Relaxed structures from a DFT study of Sc on Si's site in Si (Fd-3m)

They can include metastable forms and reference structures, such as a clean host or a free molecule. Learned potentials proposed many of the starting structures, and made any amorphous part.

A periodic cell (ScSi215, charge +1), relaxed in HSE06:
216
Lattice="16.3327 0 0 0 0 16.3327 0 -16.3327 0" pbc="T T T"
Si 11.574 -15.65 0.674
Si 0.675 -15.648 0.686
Si 6.119 -15.647 0.685
Si 3.399 -12.924 0.686
Si 8.844 -12.927 0.688
Si 14.29 -12.931 0.686
Si 0.681 -10.207 0.686
Si 6.114 -10.205 0.674
Si 11.57 -10.208 0.685
Si 3.401 -7.491 0.674
Si 8.844 -7.483 0.675
Si 14.291 -7.486 0.685
Si 0.678 -4.761 0.688
Si 6.123 -4.762 0.675
Si 11.566 -4.761 0.675
Si 3.398 -2.036 0.685
Si 8.845 -2.039 0.675
Si 14.288 -2.031 0.674
Si 4.757 -14.288 2.048
Si 10.218 -14.287 2.038
Si 7.471 -11.567 2.038
Si 12.932 -11.567 2.048
Si 4.756 -8.849 2.042
Si 10.204 -8.843 2.037
Si 15.65 -8.849 2.048
Si 2.038 -6.134 2.038
Si 7.483 -6.122 2.036
Si 12.926 -6.12 2.037
Si 4.763 -3.402 2.037
Si 10.206 -3.4 2.036
Si 15.651 -3.388 2.038
Si 2.038 -0.673 2.048
Si 7.485 -0.679 2.037
Si 12.933 -0.673 2.042
Si 15.652 -14.286 2.051
Si 2.037 -11.569 2.051
Si 8.852 -15.65 3.39
Si 3.391 -15.641 3.414
Si 14.291 -15.647 3.411
Si 0.678 -12.928 3.418
Si 6.113 -12.924 3.408
Si 11.575 -12.931 3.408
Si 3.398 -10.208 3.411
Si 8.837 -10.205 3.39
Si 14.298 -10.214 3.413
Si 0.681 -7.492 3.408
Si 6.121 -7.485 3.394
Si 11.566 -7.482 3.396
Si 3.401 -4.769 3.39
Si 8.844 -4.761 3.396
Si 14.288 -4.754 3.39
Si 0.675 -2.03 3.408
Si 6.123 -2.04 3.396
Si 11.568 -2.037 3.394
Si 7.492 -14.288 4.747
Si 10.197 -11.567 4.747
Si 15.65 -6.114 4.747
Si 2.039 -3.409 4.747
Si 2.034 -14.284 4.79
Si 12.942 -14.281 4.779
Si 4.747 -11.574 4.779
Si 15.655 -11.571 4.79
Si 2.032 -8.859 4.779
Si 7.48 -8.846 4.754
Si 12.928 -8.844 4.755
Si 4.76 -6.126 4.754
Si 10.205 -6.122 4.757
Si 7.484 -3.401 4.757
Si 12.929 -3.396 4.754
Si 4.761 -0.678 4.755
Si 10.209 -0.676 4.754
Si 15.657 -0.663 4.779
Si 6.137 -15.653 6.104
Si 11.569 -15.652 6.118
Si 8.844 -12.927 6.115
Si 6.119 -10.203 6.118
Si 11.551 -10.202 6.104
Si 3.402 -7.486 6.118
Si 8.839 -7.482 6.113
Si 14.285 -7.468 6.104
Si 0.678 -4.761 6.115
Si 6.123 -4.766 6.113
Si 11.565 -4.756 6.113
Si 3.404 -2.054 6.104
Si 8.85 -2.04 6.113
Si 14.286 -2.036 6.118
Si 0.653 -15.616 6.161
Si 14.322 -12.952 6.161
Si 3.367 -12.903 6.161
Si 0.703 -10.239 6.16
Si 4.79 -14.271 7.451
Si 10.203 -14.292 7.474
Si 7.485 -11.563 7.474
Si 12.899 -11.584 7.451
Si 4.776 -8.829 7.481
Si 10.197 -8.842 7.474
Si 15.667 -8.816 7.451
Si 2.042 -6.12 7.474
Si 7.485 -6.12 7.478
Si 12.925 -6.113 7.474
Si 4.763 -3.409 7.474
Si 10.203 -3.402 7.478
Si 15.646 -3.402 7.474
Si 2.022 -0.706 7.451
Si 7.492 -0.68 7.474
Si 12.912 -0.693 7.481
Si 15.707 -14.232 7.594
Si 1.983 -11.623 7.593
Si 3.516 -15.766 8.737
Si 14.173 -10.09 8.737
Si 8.847 -15.652 8.839
Si 14.284 -15.655 8.805
Si 6.135 -12.93 8.84
Si 11.554 -12.925 8.84
Si 3.405 -10.2 8.806
Si 8.842 -10.203 8.839
Si 0.676 -7.47 8.84
Si 6.13 -7.475 8.842
Si 11.528 -7.445 8.825
Si 3.403 -4.764 8.839
Si 8.844 -4.761 8.834
Si 14.286 -4.758 8.839
Si 0.68 -2.052 8.84
Si 6.161 -2.077 8.825
Si 11.558 -2.047 8.841
Sc 0.678 -12.926 9.588
Si 7.492 -14.289 10.201
Si 12.912 -14.309 10.176
Si 10.196 -11.566 10.201
Si 4.777 -11.546 10.176
Si 2.06 -8.829 10.176
Si 7.485 -8.842 10.201
Si 12.868 -8.785 10.205
Si 4.764 -6.121 10.201
Si 10.19 -6.106 10.209
Si 15.65 -6.113 10.201
Si 2.039 -3.409 10.201
Si 7.499 -3.416 10.209
Si 12.925 -3.401 10.201
Si 4.821 -0.738 10.205
Si 10.204 -0.68 10.201
Si 15.629 -0.693 10.176
Si 2.414 -14.664 10.418
Si 15.273 -11.19 10.42
Si 0.662 -15.699 11.573
Si 6.133 -15.653 11.557
Si 11.56 -15.65 11.565
Si 3.45 -12.911 11.573
Si 8.844 -12.928 11.569
Si 14.239 -12.944 11.573
Si 0.694 -10.155 11.573
Si 6.128 -10.205 11.565
Si 11.556 -10.202 11.557
Si 3.401 -7.477 11.565
Si 8.842 -7.483 11.565
Si 14.285 -7.472 11.557
Si 0.678 -4.761 11.569
Si 6.123 -4.764 11.565
Si 11.566 -4.759 11.565
Si 3.404 -2.05 11.557
Si 8.847 -2.039 11.565
Si 14.288 -2.045 11.565
Si 10.202 -14.291 12.928
Si 15.666 -14.272 12.925
Si 2.023 -11.583 12.925
Si 7.487 -11.564 12.928
Si 4.764 -8.842 12.917
Si 10.201 -8.842 12.931
Si 2.041 -6.118 12.928
Si 7.482 -6.124 12.928
Si 12.925 -6.118 12.931
Si 4.764 -3.404 12.931
Si 10.207 -3.398 12.928
Si 15.648 -3.404 12.928
Si 7.487 -0.68 12.931
Si 12.925 -0.681 12.917
Si 4.789 -14.307 12.955
Si 12.899 -11.548 12.955
Si 15.631 -8.816 12.955
Si 2.057 -0.706 12.955
Si 8.845 -15.651 14.292
Si 14.287 -15.651 14.272
Si 3.398 -15.648 14.298
Si 0.678 -12.927 14.304
Si 6.138 -12.92 14.303
Si 11.551 -12.934 14.303
Si 3.402 -10.204 14.272
Si 8.844 -10.204 14.292
Si 14.29 -10.207 14.298
Si 0.685 -7.467 14.303
Si 6.121 -7.485 14.288
Si 11.568 -7.484 14.288
Si 3.402 -4.762 14.292
Si 8.844 -4.761 14.285
Si 14.287 -4.76 14.292
Si 0.671 -2.055 14.303
Si 6.121 -2.038 14.288
Si 11.568 -2.038 14.288
Si 12.936 -14.286 15.646
Si 4.753 -11.569 15.646
Si 2.037 -8.853 15.646
Si 10.204 -6.121 15.647
Si 7.484 -3.401 15.647
Si 15.652 -0.67 15.646
Si 2.041 -14.29 15.663
Si 7.49 -14.294 15.66
Si 10.199 -11.561 15.661
Si 15.648 -11.565 15.663
Si 7.48 -8.844 15.65
Si 12.924 -8.841 15.657
Si 4.761 -6.126 15.65
Si 15.644 -6.116 15.661
Si 2.045 -3.406 15.66
Si 12.927 -3.396 15.65
Si 4.764 -0.681 15.657
Si 10.209 -0.678 15.65

A periodic cell (ScSi215, charge -1), relaxed in HSE06:
216
Lattice="16.3327 0 0 0 0 16.3327 0 -16.3327 0" pbc="T T T"
Si 0.678 -15.65 0.683
Si 6.122 -15.652 0.683
Si 11.566 -15.652 0.683
Si 3.401 -12.927 0.683
Si 8.844 -12.927 0.683
Si 14.288 -12.927 0.683
Si 0.678 -10.205 0.683
Si 6.123 -10.203 0.683
Si 11.566 -10.203 0.683
Si 3.402 -7.483 0.683
Si 8.844 -7.483 0.683
Si 14.287 -7.483 0.683
Si 0.678 -4.761 0.683
Si 6.122 -4.761 0.683
Si 11.567 -4.761 0.683
Si 3.402 -2.039 0.683
Si 8.844 -2.039 0.683
Si 14.287 -2.039 0.683
Si 4.763 -14.289 2.042
Si 10.194 -14.291 2.033
Si 15.649 -14.289 2.044
Si 2.04 -11.566 2.044
Si 7.494 -11.564 2.033
Si 12.925 -11.566 2.042
Si 4.761 -8.844 2.045
Si 10.207 -8.843 2.045
Si 15.649 -8.842 2.042
Si 2.042 -6.111 2.033
Si 7.483 -6.122 2.044
Si 12.926 -6.123 2.045
Si 4.762 -3.399 2.045
Si 10.206 -3.4 2.044
Si 15.647 -3.411 2.033
Si 2.04 -0.68 2.042
Si 7.482 -0.679 2.045
Si 12.928 -0.678 2.045
Si 8.844 -15.652 3.405
Si 14.288 -15.65 3.406
Si 3.397 -15.646 3.406
Si 0.678 -12.927 3.406
Si 6.145 -12.927 3.382
Si 11.543 -12.927 3.382
Si 3.401 -10.205 3.406
Si 8.844 -10.203 3.405
Si 14.292 -10.208 3.406
Si 0.678 -7.46 3.382
Si 6.122 -7.484 3.405
Si 11.568 -7.485 3.406
Si 3.402 -4.761 3.405
Si 8.844 -4.761 3.405
Si 14.287 -4.761 3.405
Si 0.678 -2.062 3.382
Si 6.12 -2.037 3.407
Si 11.567 -2.038 3.405
Si 12.895 -14.28 4.734
Si 4.793 -11.574 4.734
Si 2.031 -8.812 4.734
Si 15.658 -0.71 4.734
Si 2.037 -14.286 4.77
Si 7.485 -14.289 4.764
Si 10.204 -11.566 4.764
Si 15.651 -11.568 4.77
Si 7.482 -8.844 4.766
Si 12.93 -8.846 4.768
Si 4.761 -6.123 4.766
Si 10.207 -6.123 4.765
Si 15.649 -6.121 4.764
Si 2.04 -3.401 4.764
Si 7.482 -3.399 4.765
Si 12.928 -3.399 4.766
Si 4.759 -0.675 4.768
Si 10.206 -0.678 4.766
Si 0.666 -15.689 6.088
Si 11.567 -15.65 6.126
Si 6.121 -15.646 6.13
Si 3.439 -12.915 6.088
Si 8.844 -12.927 6.126
Si 14.249 -12.939 6.087
Si 0.69 -10.166 6.087
Si 6.121 -10.205 6.126
Si 11.568 -10.208 6.13
Si 3.401 -7.484 6.126
Si 8.845 -7.483 6.125
Si 14.292 -7.485 6.13
Si 0.678 -4.761 6.126
Si 6.122 -4.761 6.125
Si 11.566 -4.761 6.125
Si 3.397 -2.037 6.13
Si 8.844 -2.039 6.125
Si 14.288 -2.038 6.126
Si 15.512 -14.426 7.35
Si 2.177 -11.428 7.35
Si 4.757 -14.286 7.49
Si 10.206 -14.289 7.487
Si 7.483 -11.566 7.488
Si 12.932 -11.568 7.49
Si 4.793 -8.812 7.496
Si 10.204 -8.842 7.487
Si 15.652 -8.848 7.49
Si 2.04 -6.122 7.487
Si 7.494 -6.111 7.485
Si 12.926 -6.121 7.487
Si 4.763 -3.401 7.487
Si 10.194 -3.411 7.485
Si 15.649 -3.399 7.488
Si 2.037 -0.673 7.49
Si 7.485 -0.68 7.487
Si 12.895 -0.71 7.496
Si 8.844 -15.65 8.849
Si 14.249 -15.689 8.837
Sc 0.679 -12.928 8.848
Si 6.121 -12.927 8.849
Si 11.567 -12.928 8.849
Si 3.44 -10.166 8.837
Si 8.844 -10.205 8.849
Si 0.678 -7.484 8.849
Si 6.145 -7.46 8.849
Si 11.544 -7.46 8.849
Si 3.401 -4.761 8.849
Si 8.844 -4.761 8.849
Si 14.288 -4.761 8.849
Si 6.145 -2.062 8.849
Si 11.543 -2.062 8.849
Si 0.678 -2.038 8.849
Si 3.439 -15.689 8.861
Si 14.25 -10.166 8.861
Si 7.483 -14.289 10.211
Si 12.932 -14.287 10.208
Si 4.757 -11.568 10.208
Si 10.206 -11.566 10.211
Si 2.037 -8.848 10.208
Si 7.485 -8.842 10.211
Si 12.896 -8.813 10.202
Si 4.763 -6.121 10.211
Si 10.195 -6.111 10.213
Si 15.649 -6.123 10.211
Si 2.04 -3.399 10.211
Si 7.494 -3.411 10.213
Si 12.925 -3.402 10.211
Si 4.793 -0.71 10.202
Si 10.204 -0.68 10.211
Si 15.651 -0.674 10.208
Si 2.177 -14.426 10.348
Si 15.513 -11.429 10.347
Si 0.69 -15.689 11.611
Si 6.121 -15.65 11.572
Si 11.568 -15.647 11.568
Si 3.44 -12.939 11.611
Si 8.844 -12.927 11.572
Si 14.25 -12.916 11.61
Si 0.666 -10.166 11.61
Si 6.121 -10.208 11.568
Si 11.568 -10.205 11.572
Si 3.397 -7.485 11.568
Si 8.844 -7.483 11.573
Si 14.288 -7.484 11.572
Si 0.678 -4.761 11.572
Si 6.123 -4.761 11.573
Si 11.566 -4.761 11.573
Si 3.401 -2.038 11.572
Si 8.844 -2.039 11.573
Si 14.292 -2.038 11.568
Si 10.204 -14.289 12.934
Si 15.652 -14.287 12.928
Si 2.037 -11.568 12.928
Si 7.485 -11.566 12.934
Si 4.759 -8.847 12.93
Si 10.206 -8.844 12.932
Si 2.04 -6.121 12.934
Si 7.482 -6.123 12.933
Si 12.928 -6.123 12.932
Si 4.761 -3.399 12.932
Si 10.207 -3.399 12.933
Si 15.649 -3.402 12.934
Si 7.482 -0.678 12.932
Si 12.93 -0.676 12.93
Si 4.793 -14.28 12.964
Si 12.896 -11.575 12.964
Si 15.658 -8.812 12.964
Si 2.031 -0.71 12.964
Si 3.401 -15.65 14.292
Si 8.844 -15.652 14.294
Si 14.292 -15.647 14.292
Si 0.678 -12.928 14.292
Si 6.145 -12.927 14.316
Si 11.544 -12.927 14.316
Si 3.397 -10.208 14.292
Si 8.844 -10.203 14.293
Si 14.288 -10.205 14.292
Si 0.678 -7.46 14.316
Si 6.121 -7.485 14.292
Si 11.567 -7.484 14.293
Si 3.402 -4.761 14.294
Si 8.844 -4.761 14.293
Si 14.287 -4.761 14.293
Si 0.678 -2.062 14.316
Si 6.122 -2.038 14.293
Si 11.568 -2.037 14.292
Si 2.04 -14.289 15.654
Si 7.494 -14.291 15.665
Si 12.926 -14.289 15.656
Si 4.763 -11.566 15.656
Si 10.195 -11.564 15.665
Si 15.649 -11.566 15.654
Si 2.04 -8.842 15.656
Si 7.482 -8.843 15.653
Si 12.928 -8.844 15.653
Si 4.762 -6.123 15.653
Si 10.206 -6.122 15.654
Si 15.647 -6.111 15.665
Si 2.042 -3.411 15.665
Si 7.483 -3.4 15.654
Si 12.926 -3.399 15.653
Si 4.761 -0.678 15.654
Si 10.206 -0.679 15.653
Si 15.649 -0.68 15.656
